Relaxed surfaces of Al3Te3Bi (R-3m)

Miller indices refer to the conventional cell with roughly a = 8.7 Å, c = 20.7 Å. A slab's termination, or an adsorbate's site, needn't be the most stable one. Unless it was free, the lattice is the bulk crystal's, which may come from another functional.

A (0001) slab (12 Al, 4 Bi and 12 Te atoms), relaxed in r2SCAN+rVV10:
28
Lattice="8.503 0 0 -4.2515 7.3638 0 0 0 26.7222" pbc="T T F"
Bi 0 0 7.217
Te 4.251 0.151 8.138
Te 2.257 3.606 8.138
Te 6.246 3.606 8.138
Al 0 2.303 8.688
Al -2.257 6.212 8.688
Al 2.257 6.212 8.688
Al 4.251 0.135 10.828
Al 2.242 3.615 10.828
Al 6.261 3.615 10.828
Te 0 2.288 11.382
Te -2.27 6.22 11.382
Te 2.27 6.22 11.382
Bi 4.251 2.455 12.284
Bi 0 4.909 14.438
Te 1.982 1.144 15.34
Te 6.521 1.144 15.34
Te 4.251 5.075 15.34
Al -2.009 3.749 15.895
Al 2.009 3.749 15.895
Al 0 7.229 15.895
Al 1.994 1.151 18.034
Al 6.509 1.151 18.034
Al 4.251 5.061 18.034
Te -1.995 3.758 18.584
Te 1.995 3.758 18.584
Te 0 7.212 18.584
Bi 0 0 19.505
